Relaxed structures: Sb(0001) on TiO2(110) (brookite structure)

The metal film is strained to fit the substrate, and the learned potential PET-MAD placed it. DFT then relaxed the substrate's upper half and the film's two nearest planes, with the rest of the film rigid.

The strained film alone (42 Sb atoms), relaxed in r2SCAN+rVV10:
42
Lattice="0 -10.8867 0 10.5028 -5.4434 0 0 0 30.7895" pbc="T T F"
Sb 10.357 -13.515 16.026
Sb 5.86 -12.738 16.028
Sb 8.856 -9.625 16.019
Sb 4.358 -8.846 16.02
Sb 7.358 -5.734 16.029
Sb 2.855 -4.955 16.024
Sb 1.353 -1.068 16.021
Sb 7.874 -14.228 17.529
Sb 6.374 -10.34 17.517
Sb 1.881 -9.561 17.518
Sb 9.377 -7.231 17.52
Sb 4.871 -6.451 17.521
Sb 0.372 -5.671 17.518
Sb 3.368 -2.561 17.52
Sb 10.036 -15.641 19.869
Sb 8.536 -11.753 19.869
Sb 4.035 -10.975 19.869
Sb 7.035 -7.865 19.869
Sb 2.534 -7.087 19.869
Sb 5.535 -3.977 19.869
Sb 1.034 -3.199 19.869
Sb 6.035 -12.531 21.379
Sb 9.036 -9.42 21.379
Sb 4.535 -8.643 21.379
Sb 0.034 -7.865 21.379
Sb 7.536 -5.532 21.379
Sb 3.034 -4.754 21.379
Sb 1.534 -0.866 21.379
Sb 8.036 -14.086 23.65
Sb 6.535 -10.198 23.65
Sb 2.034 -9.42 23.65
Sb 9.536 -7.087 23.65
Sb 5.035 -6.31 23.65
Sb 0.534 -5.532 23.65
Sb 3.535 -2.422 23.65
Sb 10.036 -15.641 25.16
Sb 8.536 -11.753 25.16
Sb 4.035 -10.975 25.16
Sb 7.035 -7.865 25.16
Sb 2.534 -7.087 25.16
Sb 5.535 -3.977 25.16
Sb 1.034 -3.199 25.16

The substrate's slab alone (64 O and 32 Ti atoms), relaxed in r2SCAN+rVV10:
96
Lattice="0 -10.8867 0 10.5028 -5.4434 0 0 0 30.7895" pbc="T T F"
O 4.453 -8.912 5.5
O 4.453 -3.469 5.5
O 9.517 -12.608 5.784
O 9.517 -7.165 5.784
O 1.751 -6.573 5.97
O 1.751 -1.13 5.97
O 7.262 -11.128 6.058
O 1.873 -9.022 6.11
O 7.262 -5.685 6.058
O 1.873 -3.579 6.11
Ti 5.705 -10.09 6.253
Ti 3.38 -7.703 6.277
Ti 5.705 -4.647 6.253
Ti 3.38 -2.26 6.277
O 10.07 -15.337 6.459
O 6.873 -14.084 6.528
O 4.428 -11.62 6.454
O 10.07 -9.893 6.459
O 6.873 -8.641 6.528
O 4.428 -6.177 6.454
Ti 0.331 -7.952 6.616
Ti 0.331 -2.508 6.616
Ti 8.813 -11.247 6.922
Ti 8.813 -5.804 6.922
Ti 1.343 -10.578 7.065
Ti 1.343 -5.135 7.065
O 0.23 -6.454 7.96
O 0.23 -1.01 7.96
O 5.458 -9.988 8.089
O 5.458 -4.544 8.089
O 3.196 -7.663 8.161
O 3.196 -2.22 8.161
Ti 7.026 -14.006 8.275
Ti 7.026 -8.562 8.275
O 8.563 -12.902 8.383
O 2.67 -10.378 8.415
O 8.563 -7.458 8.383
O 2.67 -4.935 8.415
O 0.623 -8.88 8.496
O 0.623 -3.437 8.496
Ti 4.351 -11.425 8.569
O 8.232 -10.222 8.569
Ti 4.351 -5.982 8.569
O 8.232 -4.778 8.569
O 5.742 -12.703 8.73
O 5.742 -7.26 8.73
Ti 10.116 -13.093 9.452
Ti 2.369 -8.681 9.537
Ti 10.116 -7.649 9.452
Ti 2.369 -3.237 9.537
O 6.745 -9.068 10.261
O 6.745 -3.625 10.261
O 4.257 -11.547 10.422
Ti 8.136 -10.345 10.422
O 4.257 -6.103 10.422
Ti 8.136 -4.902 10.422
O 1.359 -7.447 10.493
O 1.359 -2.004 10.493
O 9.817 -11.392 10.575
O 3.923 -8.866 10.607
O 9.817 -5.949 10.575
O 3.923 -3.423 10.607
Ti 5.462 -13.207 10.715
Ti 5.462 -7.764 10.715
O 9.29 -14.107 10.83
O 9.29 -8.663 10.83
O 7.03 -11.783 10.902
O 7.03 -6.34 10.902
O 1.755 -9.874 11.029
O 1.755 -4.431 11.029
Ti 0.64 -11.191 11.924
Ti 0.64 -5.748 11.924
Ti 3.676 -10.522 12.069
Ti 3.676 -5.079 12.069
Ti 1.655 -8.372 12.373
Ti 1.655 -2.929 12.373
O 5.616 -13.13 12.464
O 2.418 -11.877 12.53
O 8.06 -10.151 12.536
O 5.616 -7.687 12.464
O 2.418 -6.434 12.53
O 8.06 -4.707 12.536
Ti 9.108 -14.067 12.715
Ti 6.784 -11.681 12.739
Ti 9.108 -8.624 12.715
Ti 6.784 -6.238 12.739
O 5.226 -10.643 12.934
O 0.112 -7.304 12.879
O 5.226 -5.2 12.934
O 0.112 -1.861 12.879
O 0.235 -9.753 13.019
O 0.235 -4.31 13.019
O 2.971 -9.163 13.206
O 2.971 -3.719 13.206
O 8.036 -12.859 13.494
O 8.036 -7.416 13.494

The strained film alone (42 Sb atoms), relaxed in r2SCAN+rVV10:
42
Lattice="0 -10.8867 0 10.5028 -5.4434 0 0 0 30.7895" pbc="T T F"
Sb 6.151 -13.286 15.208
Sb 9.152 -10.175 15.208
Sb 4.651 -9.398 15.208
Sb 0.15 -8.62 15.208
Sb 7.652 -6.287 15.208
Sb 3.15 -5.51 15.208
Sb 1.65 -1.621 15.208
Sb 8.182 -14.774 16.701
Sb 6.681 -10.885 16.701
Sb 2.18 -10.108 16.701
Sb 9.682 -7.775 16.701
Sb 5.181 -6.997 16.701
Sb 0.68 -6.22 16.701
Sb 3.681 -3.109 16.701
Sb 10.302 -16.195 19.137
Sb 8.801 -12.307 19.137
Sb 4.3 -11.53 19.137
Sb 7.301 -8.419 19.137
Sb 2.799 -7.642 19.137
Sb 5.8 -4.531 19.137
Sb 1.299 -3.753 19.137
Sb 6.3 -13.085 20.648
Sb 9.301 -9.974 20.648
Sb 4.8 -9.197 20.648
Sb 0.299 -8.419 20.648
Sb 7.801 -6.086 20.648
Sb 3.3 -5.309 20.648
Sb 1.799 -1.421 20.648
Sb 8.301 -14.64 22.919
Sb 6.801 -10.752 22.919
Sb 2.299 -9.974 22.919
Sb 9.801 -7.642 22.919
Sb 5.3 -6.864 22.919
Sb 0.799 -6.086 22.919
Sb 3.8 -2.976 22.919
Sb 10.302 -16.195 24.429
Sb 8.801 -12.307 24.429
Sb 4.3 -11.53 24.429
Sb 7.301 -8.419 24.429
Sb 2.799 -7.642 24.429
Sb 5.8 -4.531 24.429
Sb 1.299 -3.753 24.429
